Relaxed point defects in ZnSiAsP (Cc)

Each is one defect in a periodic cell, named by the atoms that it adds and removes. Nearby atoms may have rearranged, and its site needn't be the most stable one. Unless it was free, the lattice is the bulk crystal's, which may come from another functional.

Zn in place of one P atom (As12P11Si12Zn13, charge +3), loosely relaxed in r2SCAN:
48
Lattice="3.8628 -7.7658 -5.3227 3.9078 -7.7658 5.3541 -7.7706 -7.7658 -0.0314" pbc="T T T"
As -1.016 -12.673 -4.044
As 2.835 -8.755 -4.012
Si -1.006 -14.619 -2.672
Si 2.889 -10.712 -2.69
Zn 2.956 -6.693 -2.677
Zn -0.922 -18.359 -2.649
Zn -0.934 -10.844 -2.498
Si -1.108 -6.669 -2.504
P -2.863 -14.617 -1.393
As 0.974 -14.455 -1.352
As -3.005 -10.561 -1.389
P 1.072 -18.537 -1.325
P 4.925 -14.602 -1.347
P 1.058 -10.702 -1.341
As 4.791 -10.617 -1.307
P -2.963 -6.841 -1.294
As 0.909 -6.715 -1.322
P 1.029 -2.936 -1.329
Zn 0.714 -16.564 -0.221
Si 5.009 -16.523 -0.208
Zn -2.849 -12.677 -0.08
Si 0.924 -20.341 0.005
Si -2.981 -16.42 -0.045
Zn 4.937 -12.665 0.014
Si 0.897 -12.538 0.007
Zn -6.687 -8.758 -0.03
Zn 1.032 -8.765 0.003
Si -2.959 -8.673 0.02
Zn -2.8 -4.883 0.01
Si 0.954 -4.758 -0.008
P -0.92 -20.29 1.327
Zn 3.045 -16.345 1.286
As -4.863 -12.587 1.289
P -0.957 -12.532 1.288
P -4.79 -8.671 1.333
As -1.008 -8.748 1.323
P 2.963 -8.606 1.32
P -0.877 -4.769 1.309
As -1.08 -16.476 1.361
As 2.83 -12.639 1.36
Si -1.021 -18.452 2.626
Si -1.011 -10.705 2.598
Zn 3.094 -10.523 2.632
Si 2.92 -6.78 2.636
Zn -0.84 -6.703 2.627
Zn -0.92 -14.424 2.659
As 0.959 -10.726 3.891
As -2.959 -14.499 3.992

Zn in place of one P atom (As12P11Si12Zn13, charge -1), relaxed in r2SCAN:
48
Lattice="3.8628 -7.7658 -5.3227 3.9078 -7.7658 5.3541 -7.7706 -7.7658 -0.0314" pbc="T T T"
As 2.919 -8.774 -4.024
As -1.052 -12.698 -3.946
Zn -1.263 -10.542 -2.899
Zn -0.924 -18.388 -2.656
Si -4.958 -10.74 -2.668
Si 2.832 -10.69 -2.679
Zn 2.961 -6.741 -2.654
Si -0.956 -14.658 -2.59
Zn 2.987 -14.5 -2.61
Si -1.077 -6.728 -2.586
P 0.89 -10.715 -1.488
P 1.03 -18.637 -1.366
P 5.006 -14.628 -1.391
P -2.841 -14.651 -1.338
As -3.047 -10.6 -1.294
As 4.768 -10.639 -1.313
As 0.893 -6.684 -1.312
P 0.984 -3.003 -1.329
As 0.984 -14.623 -1.175
P -2.897 -6.778 -1.25
Si 4.91 -16.436 -0.07
Si 0.936 -12.535 -0.053
Zn 0.997 -8.807 -0.062
Si 0.939 -20.435 -0.005
Si -2.968 -16.472 -0.015
Zn -2.815 -12.69 -0.018
Zn 4.934 -12.725 0.001
Zn -6.666 -8.836 -0.021
Si -2.955 -8.646 0.015
Si 0.933 -4.799 0.035
Zn -2.864 -4.848 0.063
Zn 1.088 -16.982 0.271
P -0.907 -20.33 1.327
Zn 3.08 -16.178 1.271
As -4.868 -12.621 1.295
As 2.875 -12.589 1.309
P -0.878 -12.546 1.305
P 2.949 -8.642 1.286
As -1.054 -16.567 1.358
As -1.007 -8.779 1.35
P -4.76 -8.678 1.352
P -0.905 -4.783 1.369
Zn 2.993 -10.568 2.624
Si 2.924 -6.813 2.603
Zn -0.846 -14.486 2.659
Si -0.972 -10.741 2.667
As -2.927 -14.578 3.954
As 0.993 -10.648 3.971

Zn in place of one P atom (As12P11Si12Zn13, charge -3), relaxed in r2SCAN:
48
Lattice="3.8628 -7.7658 -5.3227 3.9078 -7.7658 5.3541 -7.7706 -7.7658 -0.0314" pbc="T T T"
As 2.88 -8.762 -4.053
As -1.089 -12.606 -3.966
Zn -0.923 -18.344 -2.685
Si -1.028 -14.557 -2.692
Si 2.844 -10.673 -2.682
Zn -0.928 -10.525 -2.716
Zn 2.925 -6.732 -2.673
Zn 2.98 -14.465 -2.628
P 1.015 -18.533 -1.401
P -2.873 -14.625 -1.363
P 4.986 -14.632 -1.381
P 1 -10.774 -1.359
P 1.022 -2.957 -1.358
As 0.896 -14.538 -1.316
As -2.987 -10.582 -1.337
As 4.783 -10.617 -1.316
P -2.879 -6.779 -1.269
As 0.854 -6.686 -1.342
Zn 1.001 -8.777 -0.069
Si 0.939 -20.317 -0.027
Zn 1.068 -16.646 0.036
Si -2.981 -16.443 -0.013
Si 4.775 -16.436 -0.009
Zn -2.821 -12.655 -0.044
Zn 4.921 -12.722 0.001
Si 1.01 -12.572 -0.005
Zn -6.698 -8.787 -0.038
Si -2.975 -8.646 -0.01
Zn -2.892 -4.83 0.032
Si 0.945 -4.78 -0.005
P -0.899 -20.293 1.308
As -1.029 -16.526 1.301
Zn 2.967 -16.4 1.311
As -4.879 -12.595 1.286
P -0.868 -12.536 1.291
As -1.019 -8.757 1.328
P -4.786 -8.642 1.322
P 2.938 -8.61 1.296
P -0.903 -4.75 1.328
As 2.915 -12.638 1.378
Si -0.982 -10.719 2.645
Zn 2.996 -10.563 2.609
Si 2.906 -6.776 2.612
Si -0.999 -18.459 2.653
Si 2.814 -14.627 2.666
Zn -0.841 -14.474 2.655
As -2.931 -14.496 3.956
As 0.98 -10.612 3.954

Zn in place of one P atom (As12P11Si12Zn13, charge +2, atomic moments summing to 0.6 μB), loosely relaxed in r2SCAN:
48
Lattice="3.8628 -7.7658 -5.3227 3.9078 -7.7658 5.3541 -7.7706 -7.7658 -0.0314" pbc="T T T"
As -1.03 -12.659 -4.025
As 2.824 -8.759 -4.033
Zn -0.918 -18.361 -2.653
Si -1.012 -14.608 -2.672
Si 2.886 -10.694 -2.689
Zn 2.943 -6.705 -2.694
Zn -0.945 -10.837 -2.485
Si -1.129 -6.717 -2.511
P -2.871 -14.612 -1.394
P 4.938 -14.627 -1.361
As -3.016 -10.543 -1.378
P 1.079 -18.546 -1.338
As 0.967 -14.463 -1.348
P 1.057 -10.693 -1.335
As 4.794 -10.613 -1.309
P -2.963 -6.801 -1.256
As 0.901 -6.692 -1.325
P 1.02 -2.936 -1.34
Zn 0.742 -16.585 -0.211
Si 4.93 -16.55 -0.19
Zn -2.849 -12.667 -0.076
Si 0.922 -20.342 0.006
Si -2.968 -16.417 -0.044
Zn 4.935 -12.688 -0.011
Si 0.922 -12.539 0.007
Zn -6.702 -8.767 -0.031
Si -2.97 -8.65 0.022
Zn 1.035 -8.74 0
Zn -2.817 -4.852 0.026
Si 0.949 -4.754 -0.006
P -0.922 -20.287 1.313
Zn 3.095 -16.294 1.331
As 2.864 -12.669 1.336
As -4.868 -12.598 1.294
P -0.94 -12.536 1.278
P -4.798 -8.664 1.336
As -1.013 -8.749 1.324
P 2.977 -8.615 1.315
P -0.88 -4.755 1.321
As -1.061 -16.481 1.363
Si -1.029 -18.459 2.629
Si -0.991 -10.715 2.599
Zn 3.079 -10.566 2.596
Si 2.921 -6.795 2.64
Zn -0.842 -6.699 2.632
Zn -0.906 -14.423 2.67
As 0.989 -10.724 3.867
As -2.949 -14.498 3.991

Zn in place of one P atom (As12P11Si12Zn13, charge -2, atomic moments summing to 0.5 μB), relaxed in r2SCAN:
48
Lattice="3.8628 -7.7658 -5.3227 3.9078 -7.7658 5.3541 -7.7706 -7.7658 -0.0314" pbc="T T T"
As -1.071 -12.63 -3.974
As 2.905 -8.759 -4.048
Zn -0.926 -18.352 -2.683
Si -0.999 -14.584 -2.667
Si 2.848 -10.667 -2.684
Zn -1.045 -10.557 -2.734
Zn 2.95 -6.721 -2.68
Zn 2.985 -14.468 -2.633
P 1.016 -18.566 -1.395
P -2.857 -14.619 -1.364
P 4.985 -14.624 -1.383
P 0.968 -10.735 -1.405
P 1.012 -2.97 -1.353
As 0.926 -14.56 -1.282
As -3.02 -10.576 -1.317
As 4.779 -10.61 -1.317
P -2.882 -6.768 -1.272
As 0.885 -6.673 -1.341
Zn 1.004 -8.768 -0.066
Si 0.933 -20.349 -0.022
Si -2.982 -16.436 -0.022
Si 4.83 -16.428 -0.027
Zn -2.824 -12.66 -0.036
Zn 4.921 -12.708 -0.009
Si 0.972 -12.551 -0.031
Zn -6.68 -8.794 -0.047
Si -2.965 -8.628 -0.004
Zn -2.874 -4.828 0.033
Si 0.94 -4.782 0.006
Zn 1.038 -16.726 0.069
P -0.909 -20.29 1.307
As -1.047 -16.524 1.313
Zn 2.982 -16.335 1.291
As -4.877 -12.602 1.289
As 2.892 -12.623 1.337
P -0.877 -12.524 1.292
As -1.012 -8.757 1.331
P -4.778 -8.646 1.325
P 2.942 -8.623 1.29
P -0.902 -4.748 1.341
Zn -0.842 -14.464 2.65
Zn 2.999 -10.571 2.609
Si 2.907 -6.791 2.61
Si -1.018 -18.461 2.653
Si 2.835 -14.577 2.707
Si -0.978 -10.715 2.654
As -2.93 -14.511 3.946
As 0.99 -10.614 3.955

Zn in place of one As atom (As11P12Si12Zn13, charge +1), loosely relaxed in r2SCAN:
48
Lattice="3.8628 -7.7658 -5.3227 3.9078 -7.7658 5.3541 -7.7706 -7.7658 -0.0314" pbc="T T T"
As -1.054 -12.662 -3.969
Zn 2.612 -8.925 -4.018
Si -1.033 -14.605 -2.658
Si -4.945 -10.686 -2.655
Zn -0.891 -10.591 -2.665
Zn -0.924 -18.405 -2.623
Si 3.002 -10.731 -2.553
Zn 2.987 -6.505 -2.465
P 4.787 -14.549 -1.408
As -2.984 -10.635 -1.352
P 1.007 -18.536 -1.303
P -2.855 -14.691 -1.326
As 0.891 -14.528 -1.322
P 1.056 -10.772 -1.33
P -2.891 -6.861 -1.297
As 0.871 -6.813 -1.337
P 0.956 -2.997 -1.3
As 4.869 -10.686 -1.181
Si 4.715 -16.334 -0.075
Zn -6.559 -8.797 -0.083
Zn 1.003 -16.579 0.017
Si -2.969 -16.48 0.048
Zn -2.868 -12.691 -0.014
Si 0.908 -12.597 0.024
Zn 1.024 -8.859 0.028
Si -2.967 -8.713 -0.004
Zn -2.878 -4.878 -0.004
Si 0.924 -4.835 0.019
Si 0.916 -20.326 0.058
Zn 4.881 -12.75 0.084
P 2.927 -16.428 1.345
As -4.903 -12.657 1.323
P -0.951 -12.566 1.348
As -1.042 -8.794 1.33
P -0.916 -4.725 1.303
P -0.947 -20.294 1.353
As -1.029 -16.511 1.382
As 2.83 -12.668 1.391
P -4.782 -8.692 1.371
P 2.949 -8.668 1.371
Zn -0.989 -6.698 2.588
Si 2.819 -14.622 2.681
Zn -0.94 -14.497 2.744
Si -1.041 -10.728 2.67
Zn 2.92 -10.608 2.704
Si 2.803 -6.832 2.678
As 0.871 -10.595 4.017
As -3.068 -14.52 4.075

Zn in place of one As atom (As11P12Si12Zn13, charge +3), loosely relaxed in r2SCAN:
48
Lattice="3.8628 -7.7658 -5.3227 3.9078 -7.7658 5.3541 -7.7706 -7.7658 -0.0314" pbc="T T T"
As -1.055 -12.657 -3.98
Zn 2.717 -8.916 -4.032
Si -1.031 -14.603 -2.659
Zn 2.876 -14.542 -2.656
Zn -0.943 -10.617 -2.661
Zn -0.9 -18.398 -2.647
Si 2.909 -10.894 -2.508
Zn 2.956 -6.457 -2.505
P -2.882 -14.674 -1.367
P 1.003 -18.522 -1.298
P 4.866 -14.554 -1.348
As 0.881 -14.52 -1.297
P 1.002 -10.767 -1.331
As -2.997 -10.628 -1.34
As 4.833 -10.62 -1.251
P -2.879 -6.874 -1.32
As 0.886 -6.809 -1.333
P 0.95 -3.001 -1.284
Si 4.605 -16.396 -0.109
Zn -6.496 -8.792 -0.121
Zn 0.99 -16.597 0.027
Si -2.994 -16.439 0.042
Zn -2.869 -12.693 -0.038
Si 0.885 -12.603 0.046
Zn 1.038 -8.853 0.026
Si -2.937 -8.704 0
Zn -2.89 -4.921 -0.003
Si 0.958 -4.846 0.03
Si 0.92 -20.313 0.053
Zn 4.864 -12.723 0.073
P -0.963 -20.227 1.319
As -4.885 -12.656 1.339
As -1.009 -8.807 1.337
P -0.924 -4.796 1.319
As -1.05 -16.481 1.375
P 2.933 -16.412 1.376
P -0.974 -12.568 1.361
As 2.826 -12.629 1.375
P -4.758 -8.679 1.37
P 2.945 -8.668 1.372
Si -1.048 -18.42 2.704
Si 2.846 -14.583 2.69
Zn -0.931 -14.487 2.743
Si -1.057 -10.735 2.674
Zn 2.946 -10.59 2.707
Si 2.855 -6.839 2.673
As 0.897 -10.626 4.017
As -3.045 -14.514 4.083

Zn in place of one As atom (As11P12Si12Zn13, charge -1), relaxed in r2SCAN:
48
Lattice="3.8628 -7.7658 -5.3227 3.9078 -7.7658 5.3541 -7.7706 -7.7658 -0.0314" pbc="T T T"
As -1.064 -12.652 -3.981
Zn 2.646 -8.882 -3.931
Zn 3.226 -6.799 -2.897
Si 2.876 -10.799 -2.676
Si -1.046 -6.87 -2.668
Zn -0.978 -18.385 -2.634
Si -1.016 -14.581 -2.618
Si -4.987 -10.664 -2.603
Zn -0.924 -10.598 -2.642
As 1.007 -6.799 -1.479
P 0.996 -18.492 -1.338
P -2.848 -14.644 -1.299
P 4.832 -14.619 -1.326
As 0.922 -14.503 -1.307
P 1.037 -10.813 -1.323
As -3.013 -10.622 -1.313
P -2.876 -6.873 -1.315
As 4.771 -10.695 -1.244
P 0.943 -2.89 -1.178
Si 0.892 -20.274 0.03
Zn 0.965 -16.557 0.024
Si -2.998 -16.481 0.007
Si 4.744 -16.433 0.028
Zn -2.874 -12.696 0.015
Zn 1.042 -8.812 -0.047
Si -2.976 -8.69 0.018
Zn -2.872 -4.895 -0.007
Si 0.919 -4.853 -0.031
Zn 4.914 -12.726 0.081
Si 0.903 -12.582 0.053
Zn -6.809 -8.537 0.241
P 2.88 -16.442 1.347
As -4.931 -12.664 1.325
As -1.016 -8.813 1.308
P -0.913 -4.883 1.294
P -0.931 -20.262 1.389
As -1.073 -16.528 1.371
As 2.845 -12.66 1.407
P -0.949 -12.575 1.351
P 2.937 -8.667 1.368
P -4.783 -8.645 1.381
Zn -0.91 -6.775 2.633
Zn -0.916 -14.489 2.704
Si -1.028 -10.738 2.653
Zn 2.953 -10.597 2.746
Si 2.819 -6.831 2.703
As -3.003 -14.457 4.019
As 0.861 -10.61 4.016

Zn in place of one As atom (As11P12Si12Zn13, charge -3), relaxed in r2SCAN:
48
Lattice="3.8628 -7.7658 -5.3227 3.9078 -7.7658 5.3541 -7.7706 -7.7658 -0.0314" pbc="T T T"
As -1.062 -12.648 -3.99
Zn 2.783 -8.848 -3.929
Zn 3.06 -6.83 -2.814
Zn -0.993 -18.369 -2.663
Si -1.045 -14.604 -2.654
Si -4.946 -10.748 -2.669
Si -1.039 -6.861 -2.652
Si 2.829 -10.689 -2.641
Zn -0.912 -10.577 -2.641
P 0.996 -18.531 -1.36
As 0.963 -6.717 -1.402
P -2.87 -14.642 -1.321
P 4.855 -14.624 -1.302
As 0.896 -14.526 -1.315
P 1.009 -10.817 -1.275
As -2.999 -10.615 -1.317
P -2.873 -6.853 -1.308
P 1.014 -2.926 -1.278
As 4.763 -10.668 -1.246
Zn 1.037 -8.786 -0.056
Si 0.902 -20.341 -0.009
Zn 0.985 -16.598 0.022
Si -2.985 -16.465 0.009
Zn -2.895 -12.7 -0.002
Si -2.967 -8.677 0.029
Zn -2.847 -4.86 0.008
Si 0.831 -4.795 0.002
Si 4.872 -16.404 0.117
Zn 4.921 -12.703 0.082
Si 0.871 -12.601 0.053
Zn -6.862 -8.772 0.135
P 2.913 -16.424 1.337
As -4.965 -12.658 1.309
As -1 -8.795 1.331
P -4.814 -8.649 1.315
P -0.888 -20.315 1.354
As -1.049 -16.549 1.366
As 2.828 -12.659 1.405
P -0.97 -12.583 1.354
P 2.938 -8.653 1.358
P -0.947 -4.798 1.392
Zn -0.922 -14.505 2.7
Si -1.004 -10.748 2.66
Si 2.829 -6.821 2.704
Zn -0.895 -6.744 2.651
Zn 2.957 -10.578 2.757
As -2.983 -14.523 4.001
As 0.874 -10.559 4.046

Zn in place of one As atom (As11P12Si12Zn13, charge -2, atomic moments summing to 0.4 μB), relaxed in r2SCAN:
48
Lattice="3.8628 -7.7658 -5.3227 3.9078 -7.7658 5.3541 -7.7706 -7.7658 -0.0314" pbc="T T T"
As -1.064 -12.649 -3.983
Zn 2.698 -8.88 -3.93
Zn 3.177 -6.833 -2.873
Si 2.844 -10.749 -2.651
Si -1.034 -6.869 -2.662
Zn -0.985 -18.378 -2.649
Si -1.025 -14.593 -2.633
Si -4.972 -10.713 -2.636
Zn -0.917 -10.586 -2.642
As 0.994 -6.748 -1.445
P 0.997 -18.504 -1.349
P -2.851 -14.641 -1.305
P 4.844 -14.623 -1.316
As 0.915 -14.508 -1.311
P 1.02 -10.814 -1.29
As -3.009 -10.62 -1.318
P -2.871 -6.867 -1.317
As 4.766 -10.684 -1.245
P 0.984 -2.903 -1.219
Zn 1.038 -8.789 -0.056
Si 0.897 -20.301 0.009
Zn 0.968 -16.568 0.021
Si -2.99 -16.475 0.006
Zn -2.884 -12.694 0.011
Si -2.975 -8.684 0.02
Zn -2.864 -4.885 -0.001
Si 0.872 -4.824 -0.011
Si 4.802 -16.426 0.062
Zn 4.918 -12.72 0.084
Si 0.889 -12.59 0.058
Zn -6.855 -8.631 0.203
P 2.892 -16.434 1.334
As -4.947 -12.662 1.318
As -1.012 -8.802 1.316
P -4.801 -8.645 1.347
P -0.936 -4.839 1.344
P -0.906 -20.296 1.371
As -1.064 -16.543 1.37
As 2.838 -12.657 1.412
P -0.957 -12.581 1.357
P 2.938 -8.661 1.361
Zn -0.901 -6.759 2.641
Zn -0.92 -14.5 2.703
Si -1.02 -10.739 2.653
Si 2.827 -6.829 2.703
Zn 2.961 -10.585 2.756
As -2.991 -14.483 4.01
As 0.864 -10.592 4.026

Zn in place of one Si atom (As12P12Si11Zn13, charge -2), relaxed in r2SCAN:
48
Lattice="3.8628 -7.7658 -5.3227 3.9078 -7.7658 5.3541 -7.7706 -7.7658 -0.0314" pbc="T T T"
As -1.046 -12.645 -3.976
As 2.863 -8.79 -3.976
Zn -0.917 -18.37 -2.653
Si -1.02 -14.601 -2.667
Si 2.899 -10.683 -2.666
Zn 2.981 -6.776 -2.664
Zn -0.928 -10.567 -2.646
P 4.924 -14.588 -1.378
P 1.002 -2.984 -1.356
P 1.04 -18.528 -1.332
P -2.852 -14.637 -1.335
As 0.935 -14.52 -1.349
P 1.047 -10.762 -1.335
As -2.994 -10.633 -1.329
As 4.806 -10.637 -1.272
P -2.889 -6.86 -1.3
As 0.885 -6.741 -1.348
Si 0.93 -20.344 0.009
Zn 1.051 -16.569 0.036
Si -2.964 -16.453 -0.005
Zn 4.781 -16.43 0.015
Zn -2.851 -12.691 -0.023
Zn 4.945 -12.723 -0.005
Si 0.945 -12.586 -0.005
Zn -6.753 -8.82 0.009
Zn 1.03 -8.8 -0.002
Si -2.96 -8.694 0
Zn -2.873 -4.881 -0.037
Si 0.912 -4.799 -0.014
P -0.905 -20.328 1.341
As -1.027 -16.546 1.338
As 2.883 -12.697 1.34
As -4.898 -12.631 1.287
P -0.916 -12.571 1.297
As -1.02 -8.799 1.343
P -4.792 -8.661 1.318
P 2.972 -8.643 1.341
P -0.921 -4.749 1.31
P 2.919 -16.427 1.4
Zn -0.845 -6.692 2.633
Si -1.015 -18.494 2.664
Si 2.822 -14.641 2.683
Zn -0.903 -14.489 2.681
Si -0.962 -10.766 2.668
Zn 2.936 -10.631 2.658
Si 2.846 -6.792 2.665
As -2.972 -14.513 3.991
As 0.921 -10.654 3.979

Si in place of one Zn atom (As12P12Si13Zn11, charge +2), relaxed in r2SCAN:
48
Lattice="3.8628 -7.7658 -5.3227 3.9078 -7.7658 5.3541 -7.7706 -7.7658 -0.0314" pbc="T T T"
As -1.007 -12.677 -3.985
As 2.805 -8.78 -3.982
Zn -0.944 -18.368 -2.683
Si -1.061 -14.652 -2.691
Si -4.877 -10.755 -2.67
Si 2.852 -10.734 -2.671
Zn -0.929 -10.64 -2.654
Zn 2.959 -6.727 -2.667
P -2.869 -14.63 -1.36
P 1.021 -18.469 -1.295
P 4.923 -14.633 -1.322
As 0.922 -14.544 -1.32
P 1.025 -10.791 -1.336
As -2.958 -10.637 -1.332
As 4.788 -10.646 -1.326
P -2.867 -6.872 -1.336
As 0.914 -6.768 -1.344
P 1.033 -2.978 -1.345
Si -2.963 -16.46 -0.072
Si 1.012 -16.552 0.008
Si 4.814 -16.47 -0.033
Zn -2.855 -12.694 -0.012
Zn 4.925 -12.69 0.013
Zn -6.763 -8.794 -0.032
Zn 1.074 -8.825 -0.006
Si -2.956 -8.695 -0.013
Zn -2.836 -4.927 -0.01
Si 0.933 -4.812 -0.009
Si 0.938 -20.348 0.059
Si 0.923 -12.564 0.065
P -0.916 -20.319 1.33
As -0.984 -16.528 1.333
P 2.925 -16.452 1.314
As -4.894 -12.661 1.317
P -0.939 -12.533 1.35
As -1 -8.759 1.312
P -4.807 -8.685 1.294
P 3.019 -8.67 1.344
P -0.907 -4.787 1.32
As 2.879 -12.664 1.356
Zn -0.844 -6.732 2.643
Si 2.856 -14.587 2.694
Zn -0.877 -14.444 2.695
Si -0.97 -10.672 2.652
Zn 3.014 -10.608 2.669
Si 2.891 -6.833 2.668
As -2.948 -14.483 3.986
As 0.95 -10.648 3.995

Si in place of one Zn atom (As12P12Si13Zn11, charge +1, atomic moments summing to 0.4 μB), loosely relaxed in r2SCAN:
48
Lattice="3.8628 -7.7658 -5.3227 3.9078 -7.7658 5.3541 -7.7706 -7.7658 -0.0314" pbc="T T T"
As -1.018 -12.689 -3.978
As 2.808 -8.772 -3.993
Zn -0.908 -18.388 -2.658
Si -1.029 -14.634 -2.662
Si -4.856 -10.759 -2.698
Si 2.846 -10.713 -2.672
Zn -0.943 -10.618 -2.679
Zn 2.96 -6.731 -2.657
P -2.863 -14.634 -1.352
P 1.014 -10.676 -1.354
As 0.895 -6.749 -1.355
P 1.053 -2.988 -1.356
P 1.03 -18.58 -1.251
P 4.919 -14.636 -1.32
As 0.916 -14.444 -1.27
As -2.956 -10.636 -1.328
As 4.791 -10.645 -1.328
P -2.872 -6.874 -1.332
Si 1.023 -16.571 -0.097
Si -2.943 -16.464 -0.062
Si 0.951 -20.447 0.028
Si 4.793 -16.467 -0.022
Zn -2.853 -12.695 -0.002
Zn 4.922 -12.69 0.024
Si 0.904 -12.459 0.022
Zn -6.745 -8.84 -0.017
Zn 1.051 -8.766 0.011
Si -2.958 -8.695 0.002
Zn -2.84 -4.926 0.001
Si 0.928 -4.812 -0.013
P -0.898 -20.34 1.319
As -0.936 -16.539 1.306
P 2.887 -16.444 1.297
As -4.9 -12.67 1.322
As 2.854 -12.643 1.339
P -0.929 -12.512 1.347
P -4.796 -8.687 1.331
P 3.016 -8.675 1.337
P -0.907 -4.785 1.331
As -1.014 -8.763 1.351
Si 2.831 -14.584 2.665
Zn -0.863 -14.453 2.662
Si -0.996 -10.697 2.685
Zn 3.018 -10.606 2.676
Si 2.893 -6.851 2.672
Zn -0.874 -6.718 2.67
As -2.932 -14.586 3.97
As 0.949 -10.645 4.001
